Relaxed surfaces of Er3CuGa3 (C2/m)

Miller indices refer to the conventional cell with roughly a = 10.4 Å, b = 4.3 Å, c = 14.2 Å, beta = 111.0°. A slab's termination, or an adsorbate's site, needn't be the most stable one. Unless it was free, the lattice is the bulk crystal's, which may come from another functional.

A (20-1) slab (4 Cu, 12 Er and 12 Ga atoms), relaxed in r2SCAN:
28
Lattice="4.2817 0 0 2.1408 13.1265 0 0 0 23.5918" pbc="T T F"
Er 2.141 7.737 7.733
Er 2.141 11.785 7.814
Er 2.141 3.629 7.927
Ga 2.141 0.663 8.042
Ga 4.282 5.702 8.278
Ga 4.282 9.779 8.295
Cu 4.282 1.591 8.744
Cu 4.282 11.834 9.798
Ga 4.282 7.719 9.913
Ga 4.282 3.754 10.037
Er 2.141 9.716 10.516
Er 2.141 5.786 10.623
Ga 2.141 12.753 10.643
Er 2.141 1.811 10.849
Er 4.282 11.799 12.743
Ga 4.282 0.856 12.949
Er 4.282 7.824 12.969
Er 4.282 3.893 13.076
Ga 2.141 9.856 13.555
Ga 2.141 5.89 13.679
Cu 2.141 1.776 13.793
Cu 2.141 12.018 14.847
Ga 2.141 3.831 15.297
Ga 2.141 7.907 15.313
Ga 4.282 12.946 15.55
Er 4.282 9.98 15.665
Er 4.282 1.825 15.777
Er 4.282 5.873 15.859

A (100) slab (6 Cu, 18 Er and 18 Ga atoms), relaxed in r2SCAN:
42
Lattice="4.2817 0 0 0 14.2326 0 0 0 31.4433" pbc="T T F"
Er 0 1.133 8.114
Ga 2.141 13.633 8.965
Er 0 11.539 9.168
Cu 2.141 1.838 9.835
Ga 0 3.017 10.347
Ga 2.141 9.833 10.4
Er 0 7.793 10.794
Er 0 0.14 11.172
Ga 2.141 12.292 11.191
Ga 0 5.06 11.913
Cu 2.141 6.168 12.341
Er 2.141 3.119 12.483
Er 0 10.728 12.575
Ga 2.141 8.638 12.746
Ga 0 1.462 13.864
Er 2.141 13.534 14.015
Er 0 7.059 14.17
Cu 0 3.938 14.45
Ga 2.141 5.043 14.903
Ga 0 11.933 15.322
Er 2.141 9.853 15.537
Er 2.141 2.236 15.906
Ga 0 0.156 16.121
Ga 2.141 7.047 16.541
Cu 0 8.151 16.993
Er 0 5.031 17.274
Er 2.141 12.788 17.428
Ga 0 10.627 17.58
Ga 2.141 3.451 18.697
Er 0 1.361 18.869
Er 2.141 8.971 18.961
Cu 2.141 5.922 19.102
Ga 0 7.03 19.53
Er 0 11.95 20.271
Ga 2.141 14.031 20.253
Er 0 4.296 20.649
Ga 2.141 2.257 21.043
Ga 0 9.073 21.096
Cu 2.141 10.252 21.608
Er 0 0.551 22.276
Ga 2.141 12.69 22.479
Er 0 10.956 23.33

A (20-1) slab (4 Cu, 12 Er and 12 Ga atoms), relaxed in RPBE:
28
Lattice="4.3537 0 0 2.1768 13.3402 0 0 0 23.8065" pbc="T T F"
Er 2.176 7.892 7.769
Er 2.177 11.999 7.85
Ga 2.177 0.7 8.038
Er 2.177 3.733 7.967
Ga 4.353 5.83 8.278
Ga 4.355 9.961 8.298
Cu 4.353 1.659 8.77
Cu 4.354 12.045 9.872
Ga 4.354 7.875 9.986
Ga 4.353 3.858 10.114
Er 2.176 9.898 10.608
Er 2.177 5.919 10.721
Ga 2.177 12.99 10.73
Er 2.177 1.884 10.934
Er 4.354 12.026 12.872
Ga 4.354 0.92 13.076
Er 4.354 7.991 13.086
Er 4.354 4.012 13.199
Ga 2.178 10.052 13.693
Ga 2.177 6.035 13.821
Cu 2.177 1.865 13.935
Cu 2.177 12.251 15.036
Ga 2.176 3.949 15.509
Ga 2.177 8.08 15.529
Er 4.353 10.177 15.839
Ga 4.354 13.21 15.769
Er 4.354 1.911 15.957
Er 4.354 6.018 16.038

A (20-1) slab with C added as an adsorbate (1 C, 8 Cu, 24 Er and 24 Ga atoms), relaxed in RPBE with the first 28 atoms held:
57
Lattice="8.7074 0 0 2.1768 13.3402 0 0 0 23.8065" pbc="T T F"
Er 2.176 7.892 6.519
Er 6.53 7.892 6.519
Er 2.177 11.999 6.6
Er 6.531 11.999 6.6
Er 2.177 3.733 6.717
Er 6.531 3.733 6.717
Ga 2.177 0.7 6.788
Ga 6.53 0.7 6.788
Ga 4.353 5.83 7.028
Ga 8.707 5.83 7.028
Ga 4.355 9.961 7.048
Ga 8.708 9.961 7.048
Cu 4.353 1.659 7.52
Cu 8.707 1.659 7.52
Cu 4.354 12.045 8.622
Cu 8.708 12.045 8.622
Ga 4.354 7.875 8.736
Ga 8.707 7.875 8.736
Ga 4.353 3.858 8.864
Ga 8.706 3.858 8.864
Er 2.176 9.898 9.358
Er 6.53 9.898 9.358
Er 2.177 5.919 9.471
Er 6.53 5.919 9.471
Ga 2.177 12.99 9.48
Ga 6.53 12.99 9.48
Er 2.177 1.884 9.684
Er 6.53 1.884 9.684
Er 4.364 12.022 11.602
Er 8.694 12.022 11.603
Ga 4.351 0.938 11.806
Ga 8.707 0.915 11.814
Er 4.349 8.013 11.799
Er 8.706 8.034 11.811
Er 8.706 4.024 11.94
Er 4.352 4.035 12.01
Ga 2.176 10.069 12.421
Ga 6.525 10.054 12.417
Ga 2.161 6.087 12.545
Ga 6.547 6.088 12.542
Cu 2.162 1.844 12.684
Cu 6.542 1.843 12.681
Cu 2.177 12.233 13.749
Cu 6.529 12.225 13.766
Ga 2.132 8.135 14.236
Ga 6.564 8.127 14.239
Ga 2.213 3.958 14.288
Ga 6.493 3.96 14.283
C 4.355 4.004 14.395
Ga 4.321 13.173 14.486
Ga 8.74 13.178 14.481
Er 4.356 10.18 14.572
Er 8.7 10.189 14.579
Er 8.707 1.868 14.679
Er 4.353 1.768 14.765
Er 8.708 6.101 14.758
Er 4.346 6.21 14.851

A (20-1) slab with C added as an adsorbate (1 C, 8 Cu, 24 Er and 24 Ga atoms), relaxed in RPBE with the first 28 atoms held:
57
Lattice="8.7074 0 0 2.1768 13.3402 0 0 0 23.8065" pbc="T T F"
Er 2.176 7.892 6.519
Er 6.53 7.892 6.519
Er 2.177 11.999 6.6
Er 6.531 11.999 6.6
Er 2.177 3.733 6.717
Er 6.531 3.733 6.717
Ga 2.177 0.7 6.788
Ga 6.53 0.7 6.788
Ga 4.353 5.83 7.028
Ga 8.707 5.83 7.028
Ga 4.355 9.961 7.048
Ga 8.708 9.961 7.048
Cu 4.353 1.659 7.52
Cu 8.707 1.659 7.52
Cu 4.354 12.045 8.622
Cu 8.708 12.045 8.622
Ga 4.354 7.875 8.736
Ga 8.707 7.875 8.736
Ga 4.353 3.858 8.864
Ga 8.706 3.858 8.864
Er 2.176 9.898 9.358
Er 6.53 9.898 9.358
Er 2.177 5.919 9.471
Er 6.53 5.919 9.471
Ga 2.177 12.99 9.48
Ga 6.53 12.99 9.48
Er 2.177 1.884 9.684
Er 6.53 1.884 9.684
Er 4.351 12.049 11.612
Er 8.71 12.023 11.628
Ga 4.355 0.933 11.809
Ga 8.703 0.936 11.805
Er 4.351 7.995 11.834
Er 8.705 8 11.829
Er 4.367 4.007 11.931
Er 8.694 4.008 11.934
Ga 2.181 10.055 12.45
Ga 6.525 10.067 12.44
Ga 2.176 6.048 12.537
Cu 6.527 1.856 12.648
Ga 6.526 6.041 12.56
Cu 2.176 1.866 12.689
Cu 2.184 12.252 13.796
Cu 6.523 12.256 13.788
Ga 6.532 3.994 14.223
Ga 2.189 8.071 14.283
Ga 6.514 8.094 14.253
Ga 2.176 3.906 14.367
Ga 8.705 13.085 14.537
Ga 4.353 13.226 14.541
Er 8.71 10.109 14.597
Er 4.353 10.19 14.58
Er 4.469 1.872 14.761
Er 8.591 1.871 14.758
Er 4.379 6.049 14.776
Er 8.679 6.06 14.776
C 2.175 1.894 14.887
